Relaxed surfaces of Au2Mn9Al5 (P4mm)

Miller indices refer to the conventional cell with roughly a = 4.0 Å, c = 14.4 Å. A slab's termination, or an adsorbate's site, needn't be the most stable one. Unless it was free, the lattice is the bulk crystal's, which may come from another functional.

A (001) slab (5 Al, 2 Au and 9 Mn atoms, net moment 10 μB), relaxed in r2SCAN with the first 8 atoms held:
16
Lattice="4.004 0 0 0 4.004 0 0 0 26.7053" pbc="T T F"
Al 0 0 10.695
Al 2.002 2.002 10.694
Mn 2.002 0 12.414
Mn 0 2.002 12.414
Mn 0 0 14.16
Al 2.002 2.002 14.15
Mn 2.002 0 15.887
Mn 0 2.002 15.887
Mn 0 0 7.246
Al 2.002 2.002 7.265
Mn 2.002 0 8.969
Mn 0 2.002 8.969
Al 0 0 17.648
Mn 2.002 2.002 17.671
Au 2.002 0 19.523
Au 0 2.002 19.523

A (001) slab (5 Al, 2 Au and 9 Mn atoms, net moment 10.3 μB), relaxed in r2SCAN with the first 6 atoms held:
16
Lattice="4.004 0 0 0 4.004 0 0 0 26.663" pbc="T T F"
Mn 2.002 0 10.838
Mn 0 2.002 10.838
Al 0 0 12.578
Al 2.002 2.002 12.577
Mn 2.002 0 14.297
Mn 0 2.002 14.297
Au 2.002 0 7.216
Au 0 2.002 7.216
Al 2.002 2.002 9.01
Mn 0 0 9.089
Mn 0 0 16.03
Al 2.002 2.002 16.024
Mn 2.002 0 17.758
Mn 0 2.002 17.758
Al 0 0 19.366
Mn 2.002 2.002 19.553
